Relaxed structures from a DFT study of these cases:
- tricarbonyl(2,3-dimethylbutadiene)ruthenium adsorbed on a full inhibitor layer of pyridine (bound by pyridine → pyridine*; 2.5 per nm²) on bare Ru(0001)
- the reaction [C5H5N]* + Ru(dmbd)(CO)3 → [C5H5N]Ru(dmbd)(CO)2* + CO (Ru(dmbd)(CO)3 = tricarbonyl(2,3-dimethylbutadiene)ruthenium) at a full inhibitor layer of pyridine (bound by pyridine → pyridine*; 2.5 per nm²) on bare Ru(0001)
- the reaction Ru(dmbd)(CO)3 → C9H9O3Ru* + H* (by C-H scission; Ru(dmbd)(CO)3 = tricarbonyl(2,3-dimethylbutadiene)ruthenium) at a full inhibitor layer of pyridine (bound by pyridine → pyridine*; 2.5 per nm²) on bare Ru(0001)
- the reaction Ru(dmbd)(CO)3 → Ru(dmbd)(CO)2* + CO* (Ru(dmbd)(CO)3 = tricarbonyl(2,3-dimethylbutadiene)ruthenium) at a full inhibitor layer of pyridine (bound by pyridine → pyridine*; 2.5 per nm²) on bare Ru(0001)
- the reaction Ru(dmbd)(CO)3 → Ru(dmbd)(CO)3* (between the inhibitors; Ru(dmbd)(CO)3 = tricarbonyl(2,3-dimethylbutadiene)ruthenium) at a full inhibitor layer of pyridine (bound by pyridine → pyridine*; 2.5 per nm²) on bare Ru(0001)
- tricarbonyl(2,3-dimethylbutadiene)ruthenium adsorbed on a full inhibitor layer of pyridine (bound by pyridine → pyridine*; 2.5 per nm²), less one molecule per cell, on bare Ru(0001)
- the reaction Ru(dmbd)(CO)3 → Ru(dmbd)(CO)2* + CO* (Ru(dmbd)(CO)3 = tricarbonyl(2,3-dimethylbutadiene)ruthenium) at a full inhibitor layer of pyridine (bound by pyridine → pyridine*; 2.5 per nm²), less one molecule per cell, on bare Ru(0001)

They can include metastable forms and reference structures, such as a clean host or a free molecule. Learned potentials proposed many of the starting structures, and made any amorphous part.

A slab (C29H30N4O3Ru101), relaxed in r2SCAN+rVV10 with the first 50 atoms held:
167
Lattice="13.485 0 0 -6.7425 11.6784 0 0 0 30" pbc="T T F"
Ru 0 1.557 6
Ru 2.697 1.557 6
Ru 5.394 1.557 6
Ru 8.091 1.557 6
Ru 10.788 1.557 6
Ru -1.349 3.893 6
Ru 1.348 3.893 6
Ru 4.045 3.893 6
Ru 6.742 3.893 6
Ru 9.439 3.893 6
Ru -2.697 6.229 6
Ru 0 6.229 6
Ru 2.697 6.229 6
Ru 5.394 6.229 6
Ru 8.091 6.229 6
Ru -4.046 8.564 6
Ru -1.349 8.564 6
Ru 1.348 8.564 6
Ru 4.045 8.564 6
Ru 6.742 8.564 6
Ru -5.394 10.9 6
Ru -2.697 10.9 6
Ru 0 10.9 6
Ru 2.697 10.9 6
Ru 5.394 10.9 6
Ru 1.348 0.779 8.126
Ru 4.045 0.779 8.126
Ru 6.742 0.779 8.126
Ru 9.439 0.779 8.126
Ru 12.136 0.779 8.126
Ru 0 3.114 8.126
Ru 2.697 3.114 8.126
Ru 5.394 3.114 8.126
Ru 8.091 3.114 8.126
Ru 10.788 3.114 8.126
Ru -1.349 5.45 8.126
Ru 1.348 5.45 8.126
Ru 4.045 5.45 8.126
Ru 6.742 5.45 8.126
Ru 9.439 5.45 8.126
Ru -2.697 7.786 8.126
Ru 0 7.786 8.126
Ru 2.697 7.786 8.126
Ru 5.394 7.786 8.126
Ru 8.091 7.786 8.126
Ru -4.046 10.121 8.126
Ru -1.349 10.121 8.126
Ru 1.348 10.121 8.126
Ru 4.045 10.121 8.126
Ru 6.742 10.121 8.126
Ru 0.012 1.534 10.237
Ru 5.39 1.559 10.237
Ru 8.102 1.551 10.239
Ru 10.784 1.566 10.236
Ru -1.357 3.883 10.233
Ru 1.364 3.888 10.228
Ru -2.713 6.23 10.23
Ru 0.011 6.235 10.206
Ru 2.702 6.232 10.247
Ru -4.041 8.572 10.241
Ru -1.351 8.568 10.238
Ru 4.051 8.565 10.232
Ru 6.751 8.569 10.239
Ru -2.704 10.899 10.249
Ru 2.68 1.546 10.259
Ru 4.042 3.896 10.259
Ru 6.749 3.887 10.253
Ru 9.444 3.881 10.266
Ru 5.394 6.227 10.253
Ru 8.08 6.223 10.252
Ru 1.355 8.574 10.253
Ru -5.397 10.902 10.265
Ru 0.003 10.897 10.261
Ru 2.696 10.896 10.257
Ru 5.401 10.89 10.275
Ru 4.054 0.776 12.279
Ru 9.503 0.809 12.297
Ru 12.118 0.779 12.283
Ru 0.01 3.078 12.279
Ru 2.704 3.119 12.281
Ru 5.377 3.122 12.312
Ru 1.321 5.432 12.31
Ru 4.023 5.434 12.293
Ru 6.718 5.441 12.301
Ru -1.379 5.469 12.289
Ru 9.435 5.465 12.267
Ru -2.673 7.778 12.321
Ru -0.004 7.791 12.259
Ru 5.405 7.77 12.314
Ru 8.095 7.752 12.349
Ru -1.314 10.095 12.287
Ru 1.324 10.103 12.305
Ru 6.739 10.138 12.306
Ru 6.751 0.742 12.355
Ru 8.168 3.122 12.434
Ru 10.862 3.129 12.366
Ru 2.646 7.762 12.366
Ru -4.039 10.14 12.378
Ru 4.034 10.132 12.362
Ru 1.422 0.823 12.605
H -0.015 0.025 13.319
C 0.726 3.852 14.314
N 0.721 5.231 14.328
C 3.833 7.09 14.311
C 9.268 7.211 14.343
C 5.945 1.556 14.38
C 8.38 1.898 14.403
N 5.694 2.924 14.37
C -0.429 3.027 14.41
C -1.766 3.587 14.422
C 6.795 3.75 14.375
C -1.76 5.038 14.445
C -0.558 5.79 14.352
N -2.889 7.625 14.4
N 5.048 7.759 14.39
C -2.635 8.963 14.409
C 4.987 9.135 14.437
C 2.544 9.164 14.43
C 7.245 0.987 14.468
H 3.898 6.017 14.537
C 2.572 7.736 14.508
C 8.164 8.093 14.491
C -5.014 9.5 14.463
C -3.664 9.944 14.51
C 3.784 9.892 14.513
C 1.919 0.975 14.641
C 8.137 3.299 14.574
H 1.688 3.412 14.559
H 6.563 4.806 14.582
H 9.117 6.161 14.602
H 5.091 0.949 14.667
H 2.992 1.16 14.745
H 9.357 1.512 14.7
H -0.6 6.837 14.653
H -1.616 9.238 14.691
H 5.91 9.612 14.732
H 1.62 9.67 14.714
H -0.282 2.038 14.794
H -5.761 10.2 14.796
H -2.605 5.554 14.864
H 1.742 7.156 14.891
H 7.232 7.738 14.915
H 7.367 0.024 14.951
H 8.879 3.96 15.005
H -3.418 10.891 14.957
H 3.806 10.877 14.967
H 12.831 0.197 15.091
H 10.992 3.088 15.066
C 1.347 0.567 15.87
C 13.374 0.174 16.036
H 4.139 0.73 16.183
H 6.546 10.842 16.444
O 4.275 4.704 16.53
C 3.484 3.872 16.579
H 12.864 0.833 16.741
C 2.154 0.354 17.071
C 3.531 0.771 17.075
Ru 2.21 2.5 17.078
C 0.583 3.505 17.214
O -0.385 4.102 17.385
H -5.114 10.137 17.929
H 4.093 0.562 17.979
C -5.114 11.199 18.21
H -6.125 11.465 18.511
C 2.401 2.656 18.905
H -4.464 11.306 19.078
O 2.547 2.737 20.043

A slab (C20H20N4Ru100), relaxed in r2SCAN+rVV10 with the first 50 atoms held:
144
Lattice="13.485 0 0 -6.7425 11.6784 0 0 0 22.5" pbc="T T F"
Ru 0 1.557 6
Ru 2.697 1.557 6
Ru 5.394 1.557 6
Ru 8.091 1.557 6
Ru 10.788 1.557 6
Ru -1.349 3.893 6
Ru 1.348 3.893 6
Ru 4.045 3.893 6
Ru 6.742 3.893 6
Ru 9.439 3.893 6
Ru -2.697 6.229 6
Ru 0 6.229 6
Ru 2.697 6.229 6
Ru 5.394 6.229 6
Ru 8.091 6.229 6
Ru -4.046 8.564 6
Ru -1.349 8.564 6
Ru 1.348 8.564 6
Ru 4.045 8.564 6
Ru 6.742 8.564 6
Ru -5.394 10.9 6
Ru -2.697 10.9 6
Ru 0 10.9 6
Ru 2.697 10.9 6
Ru 5.394 10.9 6
Ru 1.348 0.779 8.126
Ru 4.045 0.779 8.126
Ru 6.742 0.779 8.126
Ru 9.439 0.779 8.126
Ru 12.136 0.779 8.126
Ru 0 3.114 8.126
Ru 2.697 3.114 8.126
Ru 5.394 3.114 8.126
Ru 8.091 3.114 8.126
Ru 10.788 3.114 8.126
Ru -1.349 5.45 8.126
Ru 1.348 5.45 8.126
Ru 4.045 5.45 8.126
Ru 6.742 5.45 8.126
Ru 9.439 5.45 8.126
Ru -2.697 7.786 8.126
Ru 0 7.786 8.126
Ru 2.697 7.786 8.126
Ru 5.394 7.786 8.126
Ru 8.091 7.786 8.126
Ru -4.046 10.121 8.126
Ru -1.349 10.121 8.126
Ru 1.348 10.121 8.126
Ru 4.045 10.121 8.126
Ru 6.742 10.121 8.126
Ru 0.001 1.546 10.234
Ru 2.697 1.551 10.232
Ru 5.39 1.558 10.235
Ru 8.101 1.552 10.24
Ru 10.787 1.563 10.239
Ru -1.352 3.88 10.239
Ru 1.358 3.897 10.236
Ru 6.748 3.892 10.25
Ru -2.711 6.23 10.239
Ru 0.017 6.229 10.216
Ru -4.045 8.572 10.245
Ru -1.356 8.567 10.243
Ru 4.052 8.563 10.239
Ru 6.751 8.564 10.245
Ru -2.691 10.896 10.247
Ru 4.043 3.899 10.254
Ru 9.446 3.877 10.27
Ru 2.697 6.228 10.254
Ru 5.399 6.226 10.256
Ru 8.079 6.226 10.259
Ru 1.354 8.573 10.256
Ru -5.39 10.884 10.256
Ru 0.004 10.898 10.266
Ru 2.699 10.892 10.263
Ru 5.396 10.885 10.271
Ru 1.367 0.776 12.265
Ru 4.012 0.809 12.278
Ru 6.742 0.756 12.341
Ru 9.482 0.801 12.298
Ru 12.154 0.767 12.276
Ru 0.033 3.045 12.322
Ru 2.713 3.096 12.276
Ru 5.362 3.124 12.326
Ru 1.321 5.41 12.341
Ru 4.02 5.436 12.292
Ru 6.733 5.449 12.315
Ru -1.373 5.465 12.305
Ru 9.444 5.463 12.265
Ru -2.681 7.78 12.309
Ru -0.006 7.789 12.261
Ru 5.406 7.763 12.323
Ru -1.311 10.099 12.301
Ru 1.326 10.107 12.313
Ru 6.76 10.173 12.293
Ru 10.868 3.112 12.373
Ru 2.64 7.761 12.378
Ru 8.106 7.767 12.377
Ru 4.045 10.138 12.364
Ru -4.058 10.182 12.425
Ru 8.164 3.125 12.451
C 6.872 3.874 14.316
C 3.855 7.101 14.332
C 5.838 1.76 14.423
C 8.297 1.912 14.408
N 5.699 3.132 14.389
C -1.821 3.49 14.43
C 0.692 3.673 14.412
C -1.774 4.953 14.447
N 0.716 5.065 14.364
C -0.546 5.664 14.386
C -4.212 7.447 14.416
N 5.055 7.8 14.4
N -2.883 7.874 14.398
C 2.509 9.141 14.417
C -2.678 9.235 14.376
C 4.957 9.179 14.44
C 7.095 1.084 14.469
C -0.488 2.883 14.476
H 6.719 4.955 14.506
C 2.575 7.713 14.518
C 8.158 8.319 14.513
C -5.06 9.748 14.483
C 3.735 9.901 14.511
C 8.17 3.329 14.575
H 3.946 6.028 14.557
H -1.641 9.54 14.574
C -3.711 10.201 14.564
H 4.935 1.227 14.718
H 9.244 1.448 14.692
H 1.644 3.22 14.689
H 9.14 6.412 14.725
H -0.557 6.713 14.683
H 1.575 9.629 14.703
H 5.863 9.684 14.746
H -2.617 5.5 14.847
H -5.826 10.437 14.824
H -0.392 1.868 14.851
H 1.759 7.116 14.905
H 7.234 7.946 14.939
H 7.145 0.124 14.971
H 8.958 3.941 14.997
H 3.727 10.886 14.964
H -3.469 11.18 14.957
H 10.919 3.023 15.077

A slab (C29H30N4O3Ru101), relaxed in r2SCAN+rVV10 with the first 50 atoms held:
167
Lattice="13.485 0 0 -6.7425 11.6784 0 0 0 30" pbc="T T F"
Ru 0 1.557 6
Ru 2.697 1.557 6
Ru 5.394 1.557 6
Ru 8.091 1.557 6
Ru 10.788 1.557 6
Ru -1.349 3.893 6
Ru 1.348 3.893 6
Ru 4.045 3.893 6
Ru 6.742 3.893 6
Ru 9.439 3.893 6
Ru -2.697 6.229 6
Ru 0 6.229 6
Ru 2.697 6.229 6
Ru 5.394 6.229 6
Ru 8.091 6.229 6
Ru -4.046 8.564 6
Ru -1.349 8.564 6
Ru 1.348 8.564 6
Ru 4.045 8.564 6
Ru 6.742 8.564 6
Ru -5.394 10.9 6
Ru -2.697 10.9 6
Ru 0 10.9 6
Ru 2.697 10.9 6
Ru 5.394 10.9 6
Ru 1.348 0.779 8.126
Ru 4.045 0.779 8.126
Ru 6.742 0.779 8.126
Ru 9.439 0.779 8.126
Ru 12.136 0.779 8.126
Ru 0 3.114 8.126
Ru 2.697 3.114 8.126
Ru 5.394 3.114 8.126
Ru 8.091 3.114 8.126
Ru 10.788 3.114 8.126
Ru -1.349 5.45 8.126
Ru 1.348 5.45 8.126
Ru 4.045 5.45 8.126
Ru 6.742 5.45 8.126
Ru 9.439 5.45 8.126
Ru -2.697 7.786 8.126
Ru 0 7.786 8.126
Ru 2.697 7.786 8.126
Ru 5.394 7.786 8.126
Ru 8.091 7.786 8.126
Ru -4.046 10.121 8.126
Ru -1.349 10.121 8.126
Ru 1.348 10.121 8.126
Ru 4.045 10.121 8.126
Ru 6.742 10.121 8.126
Ru -0.003 1.542 10.242
Ru 2.703 1.546 10.246
Ru 8.092 1.554 10.242
Ru 10.791 1.559 10.241
Ru -1.356 3.876 10.241
Ru 1.355 3.892 10.24
Ru 6.736 3.895 10.226
Ru -2.709 6.227 10.237
Ru 0.011 6.222 10.218
Ru 8.082 6.228 10.25
Ru -4.046 8.568 10.245
Ru -1.356 8.565 10.245
Ru 4.05 8.559 10.236
Ru 6.747 8.563 10.246
Ru 5.398 1.556 10.253
Ru 4.04 3.887 10.266
Ru 9.454 3.881 10.251
Ru 2.696 6.225 10.25
Ru 5.394 6.227 10.253
Ru 1.352 8.571 10.253
Ru -5.393 10.883 10.259
Ru -2.691 10.902 10.258
Ru -0.003 10.901 10.276
Ru 2.69 10.887 10.259
Ru 5.393 10.882 10.273
Ru 1.354 0.767 12.276
Ru 4.022 0.81 12.308
Ru 9.459 0.785 12.284
Ru 12.145 0.76 12.282
Ru 0.014 3.043 12.324
Ru 2.709 3.098 12.283
Ru 5.371 3.136 12.323
Ru 8.122 3.111 12.319
Ru -1.383 5.449 12.31
Ru 1.325 5.407 12.344
Ru 4.016 5.432 12.294
Ru 6.734 5.438 12.3
Ru 9.424 5.446 12.266
Ru -2.684 7.766 12.314
Ru -0.007 7.78 12.262
Ru 5.399 7.759 12.324
Ru -1.312 10.089 12.299
Ru 1.333 10.098 12.321
Ru 6.754 10.167 12.296
Ru 6.719 0.735 12.413
Ru 10.825 3.094 12.378
Ru 2.636 7.753 12.367
Ru 8.098 7.759 12.368
Ru 4.042 10.137 12.367
Ru -4.061 10.162 12.404
C 6.78 3.635 14.239
N 0.71 5.054 14.349
C 3.818 7.149 14.34
C 7.605 1.339 14.39
C 7.925 2.763 14.401
C -1.809 3.489 14.435
C 0.691 3.663 14.405
C -0.548 5.656 14.385
C -4.233 7.371 14.401
N -2.898 7.778 14.403
N 5.029 7.83 14.399
C -2.667 9.129 14.381
C 2.501 9.212 14.424
C 4.951 9.212 14.439
C -0.489 2.873 14.481
C 5.457 3.118 14.535
H 6.896 4.702 14.485
C -1.775 4.945 14.46
C 2.546 7.78 14.513
C 8.154 8.264 14.503
C -5.039 9.686 14.479
C 3.738 9.948 14.52
C -3.685 10.118 14.537
C 6.244 0.923 14.644
H 3.886 6.082 14.586
H -1.63 9.413 14.593
H 8.39 0.651 14.71
H 1.643 3.21 14.682
H 9.099 6.332 14.696
H -0.554 6.705 14.682
H 1.574 9.713 14.716
H 5.865 9.707 14.743
H -5.785 10.388 14.832
H -0.393 1.863 14.861
H 4.735 3.843 14.879
H -2.62 5.484 14.863
H 1.724 7.197 14.911
H 7.219 7.906 14.919
H -3.411 11.087 14.937
N 5.262 1.836 14.987
H 10.904 3.003 15.032
H 8.78 3.112 14.971
H 3.75 10.939 14.961
H -0.663 11.605 15.033
O 1.177 0.654 16.13
C 2.268 1.035 16.233
C 3.43 3.462 16.734
C 6.07 6.112 16.748
Ru 3.943 1.661 16.77
O 3.074 4.559 16.816
H -1.431 10.708 16.778
H 7.413 0.064 17.062
H 7.409 1.809 17.345
C -1.936 11.401 17.444
O 5.48 6.687 17.516
C 7.094 0.846 17.749
C 5.614 0.772 17.999
H -2.702 10.928 18.047
H 7.629 0.693 18.692
C 4.946 1.784 18.73
H 6.511 3.284 18.72
C 3.513 1.608 18.857
H 3.127 0.64 19.164
H 2.969 2.438 19.297
C 5.655 2.967 19.317
H 4.972 3.811 19.416
H 6.022 2.726 20.32

A slab (C28H30N4O2Ru101), relaxed in r2SCAN+rVV10 with the first 50 atoms held:
165
Lattice="13.485 0 0 -6.7425 11.6784 0 0 0 30" pbc="T T F"
Ru 0 1.557 6
Ru 2.697 1.557 6
Ru 5.394 1.557 6
Ru 8.091 1.557 6
Ru 10.788 1.557 6
Ru -1.349 3.893 6
Ru 1.348 3.893 6
Ru 4.045 3.893 6
Ru 6.742 3.893 6
Ru 9.439 3.893 6
Ru -2.697 6.229 6
Ru 0 6.229 6
Ru 2.697 6.229 6
Ru 5.394 6.229 6
Ru 8.091 6.229 6
Ru -4.046 8.564 6
Ru -1.349 8.564 6
Ru 1.348 8.564 6
Ru 4.045 8.564 6
Ru 6.742 8.564 6
Ru -5.394 10.9 6
Ru -2.697 10.9 6
Ru 0 10.9 6
Ru 2.697 10.9 6
Ru 5.394 10.9 6
Ru 1.348 0.779 8.126
Ru 4.045 0.779 8.126
Ru 6.742 0.779 8.126
Ru 9.439 0.779 8.126
Ru 12.136 0.779 8.126
Ru 0 3.114 8.126
Ru 2.697 3.114 8.126
Ru 5.394 3.114 8.126
Ru 8.091 3.114 8.126
Ru 10.788 3.114 8.126
Ru -1.349 5.45 8.126
Ru 1.348 5.45 8.126
Ru 4.045 5.45 8.126
Ru 6.742 5.45 8.126
Ru 9.439 5.45 8.126
Ru -2.697 7.786 8.126
Ru 0 7.786 8.126
Ru 2.697 7.786 8.126
Ru 5.394 7.786 8.126
Ru 8.091 7.786 8.126
Ru -4.046 10.121 8.126
Ru -1.349 10.121 8.126
Ru 1.348 10.121 8.126
Ru 4.045 10.121 8.126
Ru 6.742 10.121 8.126
Ru -0.004 1.543 10.243
Ru 2.703 1.547 10.246
Ru 8.091 1.551 10.238
Ru 10.791 1.559 10.241
Ru -1.355 3.877 10.241
Ru 1.354 3.893 10.24
Ru 6.737 3.895 10.226
Ru 9.454 3.882 10.25
Ru -2.709 6.227 10.237
Ru 0.012 6.223 10.219
Ru 2.695 6.226 10.25
Ru -4.047 8.569 10.245
Ru -1.357 8.565 10.245
Ru 4.049 8.559 10.236
Ru 6.747 8.563 10.245
Ru 5.398 1.557 10.256
Ru 4.041 3.888 10.265
Ru 5.393 6.228 10.253
Ru 8.081 6.229 10.251
Ru 1.351 8.571 10.253
Ru -5.394 10.884 10.259
Ru -2.692 10.902 10.259
Ru -0.003 10.903 10.276
Ru 2.691 10.886 10.26
Ru 5.393 10.884 10.272
Ru 1.353 0.767 12.276
Ru 4.021 0.809 12.308
Ru 9.458 0.786 12.286
Ru 12.143 0.76 12.282
Ru 0.014 3.043 12.325
Ru 2.708 3.099 12.282
Ru 5.367 3.135 12.329
Ru 8.121 3.113 12.307
Ru -1.383 5.449 12.31
Ru 1.324 5.406 12.345
Ru 4.012 5.434 12.293
Ru 6.731 5.437 12.304
Ru 9.425 5.446 12.267
Ru -2.684 7.766 12.313
Ru -0.009 7.781 12.262
Ru 5.399 7.76 12.324
Ru -1.312 10.092 12.3
Ru 1.331 10.1 12.321
Ru 6.754 10.167 12.296
Ru 6.719 0.742 12.408
Ru 10.823 3.094 12.377
Ru 2.633 7.756 12.371
Ru 8.096 7.76 12.368
Ru 4.041 10.136 12.364
Ru -4.062 10.162 12.402
C 6.692 3.677 14.235
C 3.833 7.135 14.344
C 7.626 1.424 14.377
C 7.881 2.86 14.394
C -1.818 3.485 14.434
C 0.684 3.656 14.411
N 0.706 5.047 14.352
C -0.552 5.651 14.386
C -4.226 7.37 14.398
N -2.893 7.779 14.401
N 5.04 7.82 14.4
C -2.665 9.131 14.375
C 2.508 9.19 14.419
C 4.958 9.201 14.436
C -0.497 2.868 14.483
C 5.398 3.098 14.539
H 6.766 4.757 14.465
C -1.78 4.941 14.46
C 2.558 7.758 14.516
C 8.158 8.26 14.506
C -5.038 9.682 14.481
C 3.742 9.933 14.515
C -3.685 10.117 14.533
H 3.907 6.066 14.582
H -1.628 9.418 14.586
H 8.448 0.77 14.679
C 6.29 0.944 14.651
H 1.635 3.203 14.691
H 9.109 6.33 14.69
H -0.557 6.7 14.685
H 1.578 9.689 14.705
H 5.87 9.699 14.741
H -5.784 10.383 14.836
H -0.403 1.857 14.862
H 4.631 3.782 14.869
H -2.624 5.481 14.862
H 1.738 7.173 14.912
H 7.226 7.901 14.929
H -3.411 11.086 14.932
N 5.274 1.81 15.005
H 10.893 3 15.03
H 8.717 3.246 14.97
H 3.748 10.923 14.957
H -0.562 11.619 15.041
O 1.206 0.67 16.118
C 2.305 1.022 16.245
H -1.402 10.622 16.679
Ru 3.995 1.581 16.81
C 3.532 3.397 16.86
O 3.211 4.5 16.986
H 0.711 11.623 17.022
H 7.462 1.673 17.397
C -1.903 11.283 17.38
C 7.137 0.691 17.749
C 5.656 0.616 17.991
H -2.669 10.781 17.961
H 7.669 0.485 18.683
C 4.995 1.588 18.779
C 3.56 1.42 18.893
H 6.572 3.076 18.865
H 3.163 0.441 19.144
H 3.024 2.23 19.377
C 5.713 2.727 19.438
H 5.036 3.568 19.59
H 6.076 2.418 20.424

A slab (C24H25N3O3Ru101), relaxed in r2SCAN+rVV10 with the first 50 atoms held:
156
Lattice="13.485 0 0 -6.7425 11.6784 0 0 0 25" pbc="T T F"
Ru 0 1.557 6
Ru 2.697 1.557 6
Ru 5.394 1.557 6
Ru 8.091 1.557 6
Ru 10.788 1.557 6
Ru -1.349 3.893 6
Ru 1.348 3.893 6
Ru 4.045 3.893 6
Ru 6.742 3.893 6
Ru 9.439 3.893 6
Ru -2.697 6.229 6
Ru 0 6.229 6
Ru 2.697 6.229 6
Ru 5.394 6.229 6
Ru 8.091 6.229 6
Ru -4.046 8.564 6
Ru -1.349 8.564 6
Ru 1.348 8.564 6
Ru 4.045 8.564 6
Ru 6.742 8.564 6
Ru -5.394 10.9 6
Ru -2.697 10.9 6
Ru 0 10.9 6
Ru 2.697 10.9 6
Ru 5.394 10.9 6
Ru 1.348 0.779 8.126
Ru 4.045 0.779 8.126
Ru 6.742 0.779 8.126
Ru 9.439 0.779 8.126
Ru 12.136 0.779 8.126
Ru 0 3.114 8.126
Ru 2.697 3.114 8.126
Ru 5.394 3.114 8.126
Ru 8.091 3.114 8.126
Ru 10.788 3.114 8.126
Ru -1.349 5.45 8.126
Ru 1.348 5.45 8.126
Ru 4.045 5.45 8.126
Ru 6.742 5.45 8.126
Ru 9.439 5.45 8.126
Ru -2.697 7.786 8.126
Ru 0 7.786 8.126
Ru 2.697 7.786 8.126
Ru 5.394 7.786 8.126
Ru 8.091 7.786 8.126
Ru -4.046 10.121 8.126
Ru -1.349 10.121 8.126
Ru 1.348 10.121 8.126
Ru 4.045 10.121 8.126
Ru 6.742 10.121 8.126
Ru 5.399 1.549 10.206
Ru 2.708 1.556 10.232
Ru 8.101 1.567 10.219
Ru 10.801 1.556 10.24
Ru -1.357 3.886 10.227
Ru 4.03 3.893 10.249
Ru 6.759 3.889 10.228
Ru 9.448 3.891 10.249
Ru -2.715 6.233 10.232
Ru 0.011 6.227 10.231
Ru 5.39 6.228 10.245
Ru 4.045 8.561 10.236
Ru 6.736 8.566 10.236
Ru -0.003 1.545 10.254
Ru 1.362 3.888 10.267
Ru 2.69 6.223 10.255
Ru 8.082 6.233 10.265
Ru -4.044 8.561 10.262
Ru -1.357 8.561 10.252
Ru 1.344 8.575 10.251
Ru -5.392 10.886 10.263
Ru -2.694 10.878 10.266
Ru 0.007 10.918 10.269
Ru 2.69 10.892 10.253
Ru 5.396 10.887 10.268
Ru 1.335 0.753 12.311
Ru 9.444 0.802 12.273
Ru 12.132 0.76 12.282
Ru -0.018 3.059 12.312
Ru 8.128 3.094 12.279
Ru 5.409 3.173 12.304
Ru 3.994 5.442 12.29
Ru 6.747 5.429 12.306
Ru 9.413 5.435 12.268
Ru -1.388 5.458 12.296
Ru -0.018 7.764 12.265
Ru 5.377 7.776 12.317
Ru -1.294 10.097 12.308
Ru 1.363 10.129 12.313
Ru 6.743 10.145 12.285
Ru 4.103 0.753 12.356
Ru 6.761 0.83 12.398
Ru 2.737 3.137 12.391
Ru 10.803 3.081 12.369
Ru 1.313 5.404 12.374
Ru -2.697 7.769 12.392
Ru 2.615 7.758 12.372
Ru 8.077 7.759 12.368
Ru -4.065 10.1 12.383
Ru 4.052 10.135 12.375
C 2.923 1.581 13.771
C 5.828 0.121 13.981
C 5.909 3.715 14.116
O 1.957 1.06 14.398
C -1.929 3.36 14.446
C 0.55 3.663 14.432
C -1.97 4.806 14.443
N 0.506 5.048 14.361
C -0.784 5.593 14.393
C 3.788 7.172 14.35
C 8.906 7.233 14.414
N 4.958 7.908 14.38
C 2.373 9.171 14.42
C 4.822 9.291 14.442
C -0.583 2.81 14.481
N -3.202 7.468 14.469
C 2.488 7.742 14.52
C 7.952 8.275 14.517
C -2.783 8.752 14.505
C -5.064 9.643 14.491
C -3.668 9.893 14.528
C 3.577 9.963 14.523
Ru 5 1.981 14.628
O 6.451 4.686 14.608
H 3.921 6.105 14.576
O -0.815 10.718 14.559
H 1.513 3.266 14.715
H 8.607 6.226 14.705
H -0.843 6.625 14.731
H 1.424 9.632 14.705
H -0.423 1.797 14.837
H -2.861 5.307 14.796
H -1.76 8.888 14.825
H 5.715 9.817 14.763
H -5.723 10.446 14.807
H 1.682 7.122 14.896
H 6.963 8.031 14.88
H -3.292 10.835 14.9
H 3.525 10.962 14.937
H 10.784 2.841 15.01
H 3.156 3.703 15.969
H 7.351 1.348 16.057
C 6.447 1.925 16.226
C 4.112 3.228 16.168
H 6.63 2.948 16.539
H 4.878 3.918 16.507
C 5.311 1.205 16.729
C 4.072 1.891 16.683
H 1.933 1.806 16.813
H 2.7 0.217 16.86
H -2.108 10.827 16.907
H -0.363 11.051 17.041
C 2.804 1.258 17.165
C -1.328 11.494 17.275
H 2.803 1.285 18.261
H -1.424 11.544 18.365
